Relaxed surfaces of Ta49Se17As6 (Pmm2)

Miller indices refer to the conventional cell with roughly a = 9.5 Å, b = 14.3 Å, c = 9.7 Å. A slab's termination, or an adsorbate's site, needn't be the most stable one. Unless it was free, the lattice is the bulk crystal's, which may come from another functional.

A (210) slab (18 As, 51 Se and 147 Ta atoms), relaxed in r2SCAN+rVV10 with the first 108 atoms held:
216
Lattice="9.7567 0 0 0 30.0643 0 0 0 29.9617" pbc="T T F"
Ta 2.415 4.474 11.962
Se 6.167 4.51 11.974
Ta 8.982 4.488 11.967
Ta 2.446 12.035 11.979
Se 6.168 12.037 11.99
Ta 9.001 12.029 11.961
Ta 2.419 19.538 11.973
As 6.158 19.545 11.975
Ta 8.994 19.544 11.974
Ta 2.446 27.068 11.975
Se 6.168 27.077 11.968
Ta 9.001 27.053 11.986
Ta 0.765 6.764 12.725
Se 3.567 6.764 12.725
Ta 7.378 6.764 12.725
Ta 0.791 14.282 12.719
Ta 0.763 21.796 12.725
Se 3.592 21.796 12.725
Ta 7.329 21.796 12.725
Ta 0.791 29.31 12.732
As 3.646 29.323 12.694
Ta 7.331 29.322 12.697
As 3.646 14.27 12.757
Ta 7.331 14.271 12.754
Ta 2.446 1.493 13.472
Se 6.168 1.491 13.461
Ta 9.001 1.499 13.49
Se 6.167 9.018 13.477
Ta 8.982 9.04 13.484
Ta 2.415 9.055 13.489
Ta 2.446 16.524 13.476
Se 6.168 16.516 13.483
Ta 9.001 16.539 13.465
As 6.158 24.048 13.476
Ta 8.994 24.049 13.476
Ta 2.419 24.054 13.478
Ta 0.771 3.747 14.223
Ta 7.337 3.742 14.243
Se 3.595 3.763 14.231
Ta 0.783 11.276 14.23
As 3.64 11.304 14.239
Ta 7.325 11.306 14.24
Ta 0.771 18.778 14.227
Se 3.595 18.796 14.231
Ta 7.337 18.786 14.209
Ta 0.784 26.316 14.233
Se 3.614 26.298 14.226
Ta 7.333 26.286 14.223
Ta 2.389 6.01 14.987
Se 6.178 6.014 14.974
Ta 8.994 6.013 14.977
Ta 2.428 13.528 14.981
Ta 5.742 13.528 14.981
Ta 8.971 13.528 14.981
Ta 2.389 21.046 14.974
Se 6.178 21.042 14.988
Ta 8.994 21.043 14.985
Ta 2.473 28.56 14.981
Se 6.167 28.56 14.981
Ta 8.985 28.56 14.981
Ta 0.784 0.74 15.729
Se 3.614 0.758 15.735
Ta 7.333 0.77 15.739
Ta 0.771 8.278 15.734
Se 3.595 8.261 15.731
Ta 0.783 15.78 15.732
As 3.64 15.753 15.723
Ta 7.325 15.75 15.722
Ta 0.771 23.309 15.738
Se 3.595 23.293 15.73
Ta 7.337 23.314 15.719
Ta 7.337 8.27 15.753
Ta 2.419 3.002 16.483
As 6.158 3.009 16.486
Ta 8.994 3.008 16.485
Ta 2.446 10.532 16.486
Se 6.168 10.54 16.479
Ta 9.001 10.517 16.497
Ta 2.415 18.002 16.472
Se 6.167 18.038 16.485
Ta 8.982 18.016 16.477
Ta 2.446 25.563 16.49
Se 6.168 25.565 16.501
Ta 9.001 25.557 16.472
Ta 0.763 5.26 17.236
Se 3.592 5.26 17.236
Ta 7.329 5.26 17.236
Ta 0.791 12.774 17.243
As 3.646 12.787 17.205
Ta 7.331 12.786 17.208
Ta 0.765 20.292 17.236
Se 3.567 20.292 17.236
Ta 7.378 20.292 17.236
Ta 0.791 27.811 17.229
As 3.646 27.798 17.268
Ta 7.331 27.799 17.265
Ta 9.001 0.003 17.976
Ta 2.419 7.518 17.989
As 6.158 7.511 17.987
Ta 8.994 7.512 17.987
Ta 2.446 15.021 17.983
Se 6.168 15.019 17.972
Ta 9.001 15.027 18.001
Se 6.167 22.546 17.988
Ta 2.415 22.583 18
Ta 8.982 22.568 17.995
Se 6.168 30.044 17.994
Ta 2.446 30.052 17.987
Se 6.581 28.724 7.119
Ta 9.034 28.407 7.691
Ta 2.11 28.551 7.687
As 3.193 0.89 7.755
Ta 0.61 0.659 8.337
Ta 7.006 0.706 8.589
Se 6.427 3.216 8.569
As 6.556 10.748 8.584
Se 6.533 25.459 8.809
Ta 9.111 25.891 8.86
Ta 2.291 2.9 9.059
Ta 9.013 2.892 9.065
Ta 8.982 10.362 9.134
Ta 2.134 25.761 9.058
Ta 2.055 10.406 9.172
Se 3.238 5.388 9.346
Se 3.278 12.828 9.371
Se 3.21 20.519 9.412
As 3.698 27.917 9.654
Ta 7.183 27.85 9.672
Ta 0.657 5.194 9.776
Ta 7.531 5.206 9.842
Ta 0.664 12.68 9.773
Ta 7.401 12.753 9.843
Ta 0.721 20.141 9.856
Ta 7.615 20.143 9.907
Ta 0.781 27.919 9.89
Se 6.5 15.209 10.009
Se 6.399 7.486 10.277
Se 6.404 22.472 10.276
Ta 2.449 0.056 10.428
Ta 2.281 7.564 10.513
Ta 9.1 7.587 10.463
Ta 9.078 14.981 10.549
Ta 9.076 22.475 10.487
Ta 8.846 30.055 10.542
Ta 2.299 14.921 10.594
Ta 2.252 22.589 10.558
Ta 5.517 29.892 10.728
Se 3.342 17.261 11.021
Ta 7.186 2.212 11.127
Se 3.545 24.771 11.107
As 3.706 2.235 11.157
Se 3.588 9.752 11.162
Ta 7.29 9.757 11.154
Ta 0.652 17.338 11.182
Ta 7.344 24.743 11.188
Ta 0.718 24.852 11.193
Ta 0.777 2.23 11.257
Ta 0.758 9.786 11.336
Ta 7.43 17.339 11.26
Ta 0.818 2.228 18.72
Ta 7.27 2.249 18.749
Ta 7.438 9.746 18.689
Ta 0.677 9.776 18.729
Ta 0.816 17.304 18.686
Se 3.662 17.286 18.749
Ta 0.762 24.834 18.701
Se 3.64 2.258 18.766
Ta 7.278 17.268 18.789
Ta 7.19 24.832 18.824
As 3.679 24.868 18.786
Se 3.348 9.795 18.92
Ta 5.517 27.184 19.22
Ta 2.318 12.124 19.349
Ta 8.974 4.419 19.351
Ta 9.061 12.058 19.417
Ta 8.994 19.521 19.376
Ta 8.846 27.098 19.433
Se 6.172 19.57 19.546
Ta 2.415 27.038 19.548
Ta 2.464 4.516 19.56
Se 6.177 4.576 19.563
Ta 2.449 19.589 19.569
Se 6.501 11.872 19.963
Ta 7.62 6.748 20.109
Ta 7.4 14.343 20.139
Ta 0.74 29.306 20.112
Ta 0.682 14.306 20.166
Ta 7.505 21.754 20.185
Ta 0.62 6.432 20.338
Ta 0.639 21.764 20.273
As 3.712 29.196 20.314
Ta 7.174 29.301 20.31
Se 3.202 6.837 20.409
Se 3.331 21.878 20.448
Se 3.274 14.159 20.672
Ta 2.328 16.546 20.839
Ta 2.373 1.326 20.92
Ta 9.106 1.487 20.95
Ta 9.091 16.581 20.871
Ta 9.014 24.147 20.892
Ta 2.244 24.217 20.898
Se 6.403 1.607 21.208
As 6.525 16.39 21.416
Se 6.447 23.825 21.391
Ta 7.008 26.349 21.376
Ta 7.658 18.771 21.526
Ta 0.724 18.962 21.548
Ta 0.718 3.886 21.598
Ta 7.752 3.88 21.565
Ta 0.59 26.429 21.631
Se 3.212 18.626 22.048
Se 3.2 3.499 22.056
As 3.191 26.23 22.193
Ta 8.941 28.663 22.225
Ta 2.073 28.642 22.256
Se 6.501 28.397 22.839
